Relaxed point defects in NiIr3 (I4/mmm)

Each is one defect in a periodic cell, named by the atoms that it adds and removes. Nearby atoms may have rearranged, and its site needn't be the most stable one. Unless it was free, the lattice is the bulk crystal's, which may come from another functional.

Tl in place of one Ni atom (Ir48Ni15Tl, net moment 16.5 μB), relaxed in r2SCAN:
64
Lattice="7.5373 7.5373 0 0 -7.5373 7.5613 15.0746 -15.0746 15.1227" pbc="T T T"
Tl 0 0 0
Ir 1.953 1.953 0
Ni 3.769 3.769 0
Ir 5.584 5.584 0
Ir 0 -3.769 3.781
Ir 3.769 -3.769 3.781
Ni 1.885 -1.885 3.783
Ir 3.769 0 3.781
Ni 5.652 1.885 3.779
Ir 7.537 -1.928 5.614
Ir 5.609 0 5.614
Ir 9.466 0 5.614
Ir 7.537 1.928 5.614
Ir 1.886 -3.76 5.662
Ir 5.651 -3.777 5.662
Ir 3.76 -1.886 5.662
Ir 11.315 1.886 5.662
Ni 3.775 -7.537 7.561
Ni 7.537 -7.537 7.561
Ir 5.657 -5.657 7.561
Ir 9.417 -5.657 7.561
Ni 7.537 -3.775 7.561
Ni 11.306 -3.769 7.561
Ir 9.491 -1.953 7.561
Ir 13.195 -1.88 7.561
Ir 7.537 -9.419 9.449
Ir 5.656 -7.537 9.449
Ir 9.419 -7.537 9.449
Ir 7.537 -5.656 9.449
Ir 3.777 -9.424 9.46
Ir 11.297 -5.651 9.46
Ir 9.424 -3.777 9.46
Ir 13.188 -3.76 9.46
Ir 7.537 -11.306 11.342
Ir 11.306 -11.306 11.342
Ni 5.652 -9.423 11.34
Ni 9.423 -9.423 11.34
Ni 13.189 -9.423 11.344
Ir 7.537 -7.537 11.335
Ir 11.306 -7.537 11.342
Ir 15.075 -7.537 11.349
Ni 9.423 -5.652 11.34
Ni 13.189 -5.652 11.344
Ni 16.96 -5.652 11.344
Ir 7.537 -13.193 13.235
Ir 9.424 -11.315 13.224
Ir 13.188 -11.297 13.224
Ir 11.315 -9.424 13.224
Ir 15.075 -9.419 13.235
Ir 13.193 -7.537 13.235
Ir 16.956 -7.537 13.235
Ir 18.835 -5.651 13.224
Ni 11.3 -15.075 15.123
Ir 13.121 -13.121 15.123
Ni 15.075 -11.3 15.123
Ir 16.954 -9.417 15.123
Ir 11.297 -16.961 17.022
Ir 18.852 -13.188 17.022
Ir 16.961 -11.297 17.022
Ir 20.726 -11.315 17.022
Ir 15.075 -17.003 17.07
Ir 13.146 -15.075 17.07
Ir 17.003 -15.075 17.07
Ir 15.075 -13.146 17.07

Tl in place of one Ir atom (Ir47Ni16Tl, net moment 17.6 μB), relaxed in r2SCAN:
64
Lattice="7.5373 7.5373 0 0 -7.5373 7.5613 15.0746 -15.0746 15.1227" pbc="T T T"
Ir 1.934 -0.05 1.89
Ir 5.66 3.762 1.89
Ir 7.537 5.652 1.887
Ir 3.757 -3.766 3.785
Ni 1.887 -1.895 3.784
Ni 5.651 -1.874 3.784
Ir 3.78 -0.003 3.785
Ir 7.537 0.01 3.786
Ni 5.66 1.884 3.783
Ni 9.415 1.884 3.783
Ir 7.537 3.759 3.786
Ir 5.652 -3.77 5.663
Ir 3.769 -1.884 5.671
Ir 7.537 -1.879 5.68
Ir 9.42 -0.001 5.679
Ir 11.312 1.884 5.662
Ir 1.966 -5.653 7.53
Ni 7.537 -0.044 7.526
Ni 7.537 -7.531 7.559
Ir 5.663 -5.653 7.556
Ni 3.779 -3.766 7.558
Ni 7.537 -3.775 7.559
Ni 11.295 -3.766 7.558
Ir 5.65 -1.896 7.557
Ir 9.424 -1.896 7.557
Ir 13.188 -1.873 7.557
Ni 11.317 -0.002 7.558
Ir 15.075 -1.884 9.448
Ir 3.769 -9.422 9.452
Ir 5.66 -7.53 9.452
Ir 9.415 -7.53 9.452
Ir 7.537 -5.653 9.452
Ir 11.305 -5.653 9.455
Ir 9.415 -3.776 9.452
Ir 13.14 -3.719 9.452
Ir 11.318 -11.303 11.346
Ni 9.424 -9.411 11.345
Ir 11.294 -7.54 11.346
Ir 7.537 -11.224 11.373
Ni 13.146 -5.653 11.377
Ni 17.003 -5.653 11.377
Ir 9.422 -11.307 13.225
Ir 13.192 -11.305 13.24
Ir 11.306 -9.422 13.232
Ir 15.075 -9.427 13.241
Ir 13.189 -7.536 13.225
Ir 16.96 -7.536 13.225
Ir 15.075 -5.653 13.212
Ir 18.838 -5.653 13.223
Ir 9.412 -13.19 15.117
Ir 13.109 -13.19 15.091
Ni 15.075 -11.262 15.087
Ir 16.962 -9.41 15.118
Ni 18.833 -7.54 15.12
Ir 11.306 -16.959 17.013
Ir 13.14 -15.125 17.013
Tl 15.075 -13.19 17.013
Ir 18.844 -13.19 17.017
Ir 17.009 -11.256 17.013
Ni 13.188 -16.97 18.906
Ir 15.075 -15.156 18.935
Ir 15.075 -20.728 20.814
Ir 16.958 -18.842 20.801
Ir 20.729 -15.075 20.801
